Relaxed crystal structures

Mn2Pt5Al (Pbam), relaxed in r2SCAN:
{"group": "Pbam", "cell": {"a": 5.457, "b": 10.793, "c": 4.016}, "sites": [["Mn", "4g", 0.1967, 0.1375, 0], ["Pt", "2b", 0, 0, 0.5], ["Pt", "4g", 0.2024, 0.3917, 0], ["Pt", "4h", 0.0517, 0.7404, 0.5], ["Al", "2d", 0, 0.5, 0.5]]}

MnPt7Ge2 (I4/mmm), relaxed in r2SCAN:
{"group": "I4/mmm", "cell": {"a": 3.987, "c": 20.096}, "sites": [["Mn", "2a", 0, 0, 0], ["Pt", "2b", 0, 0, 0.5], ["Pt", "4d", 0, 0.5, 0.25], ["Pt", "8g", 0, 0.5, 0.0975], ["Ge", "4e", 0, 0, 0.3271]]}

MnPt7Sb2 (I4/mmm), relaxed in r2SCAN:
{"group": "I4/mmm", "cell": {"a": 3.937, "c": 22.735}, "sites": [["Mn", "2a", 0, 0, 0], ["Pt", "2b", 0, 0, 0.5], ["Pt", "4d", 0, 0.5, 0.25], ["Pt", "8g", 0, 0.5, 0.0866], ["Sb", "4e", 0, 0, 0.3328]]}

Mn3Pt7 (Cmmm), relaxed in r2SCAN:
{"group": "Cmmm", "cell": {"a": 3.922, "b": 19.673, "c": 3.873}, "sites": [["Mn", "2a", 0, 0, 0], ["Mn", "4i", 0, 0.1978, 0], ["Pt", "2c", 0.5, 0, 0.5], ["Pt", "4i", 0, 0.401, 0], ["Pt", "4j", 0, 0.1013, 0.5], ["Pt", "4j", 0, 0.2981, 0.5]]}

Mn2Pt5Al (Cmmm), relaxed in r2SCAN:
{"group": "Cmmm", "cell": {"a": 8.108, "b": 7.33, "c": 3.987}, "sites": [["Al", "2a", 0, 0, 0], ["Mn", "4h", 0.2753, 0, 0.5], ["Pt", "2b", 0.5, 0, 0], ["Pt", "4e", 0.25, 0.25, 0], ["Pt", "4j", 0, 0.2167, 0.5]]}
